Relaxed surfaces of Rb4Ir4Pt4As4SiGe3 (C2)

Miller indices refer to the conventional cell with roughly a = 5.7 Å, b = 14.4 Å, c = 11.4 Å, beta = 90.1°. A slab's termination, or an adsorbate's site, needn't be the most stable one. Unless it was free, the lattice is the bulk crystal's, which may come from another functional.

A (010) slab (8 As, 6 Ge, 8 Ir, 8 Pt, 8 Rb and 2 Si atoms), relaxed in r2SCAN with the first 12 atoms held:
40
Lattice="5.6833 0 0 0.0397 11.3621 0 0 0 30.2581" pbc="T T F"
As 2.842 0 12.978
As 5.687 2.839 12.976
As 2.862 5.681 12.974
As 0.036 8.523 12.976
Rb 0 0 15.138
Rb 2.846 2.817 15.12
Rb 0.02 5.681 15.098
Rb 2.877 8.546 15.12
Ge 5.687 2.856 17.261
Ge 2.862 5.681 17.263
Ge 0.036 8.506 17.261
Si 2.842 0 17.422
Rb 5.687 2.786 8.239
Rb 0.036 8.576 8.239
Ge 2.845 2.856 10.086
Ge 0.02 5.681 10.08
Ge 2.878 8.506 10.086
Si 0 0 10.252
Pt 4.263 1.416 11.537
Pt 1.46 9.946 11.537
Ir 1.419 1.415 11.562
Pt 1.43 4.262 11.556
Ir 4.276 4.261 11.569
Ir 1.448 7.101 11.569
Pt 4.293 7.1 11.556
Ir 4.304 9.947 11.562
Pt 1.422 1.419 18.699
Ir 4.26 1.415 18.721
Ir 1.434 4.261 18.735
Pt 4.274 4.26 18.724
Pt 1.449 7.102 18.724
Ir 4.289 7.101 18.735
Ir 1.463 9.947 18.721
Pt 4.301 9.944 18.699
As 0 0 20.15
As 2.845 2.843 20.149
As 2.878 8.519 20.149
As 0.02 5.681 20.152
Rb 2.842 0 21.975
Rb 2.862 5.681 21.987

A (010) slab (8 As, 6 Ge, 8 Ir, 8 Pt, 8 Rb and 2 Si atoms), relaxed in r2SCAN with the first 16 atoms held:
40
Lattice="5.6833 0 0 0.0397 11.3621 0 0 0 28.1208" pbc="T T F"
Pt 1.423 1.417 11.551
Ir 4.261 1.414 11.576
Ir 1.434 4.26 11.59
Pt 4.272 4.26 11.576
Pt 1.452 7.102 11.576
Ir 4.289 7.102 11.59
Ir 1.462 9.948 11.576
Pt 4.3 9.945 11.551
As 0 0 13.001
As 2.846 2.839 12.998
As 0.02 5.681 12.997
As 2.877 8.523 12.998
Rb 5.688 2.817 15.142
Rb 2.862 5.681 15.12
Rb 0.036 8.546 15.142
Rb 2.842 0 15.16
Rb 0 0 8.239
Rb 2.847 2.802 8.198
Rb 0.02 5.681 8.154
Rb 2.876 8.56 8.198
Ge 5.687 2.857 10.105
Ge 2.862 5.681 10.107
Ge 0.036 8.505 10.105
Si 2.842 0 10.265
Ge 2.846 2.85 17.312
Ge 0.02 5.681 17.31
Ge 2.877 8.512 17.312
Si 0 0 17.455
Pt 4.269 1.415 18.742
Pt 1.454 9.947 18.742
Ir 1.417 1.414 18.761
Pt 1.431 4.261 18.764
Ir 4.275 4.261 18.773
Ir 1.448 7.101 18.773
Pt 4.292 7.101 18.764
Ir 4.306 9.949 18.761
As 2.842 0 20.187
As 5.688 2.845 20.188
As 2.862 5.681 20.189
As 0.035 8.517 20.188
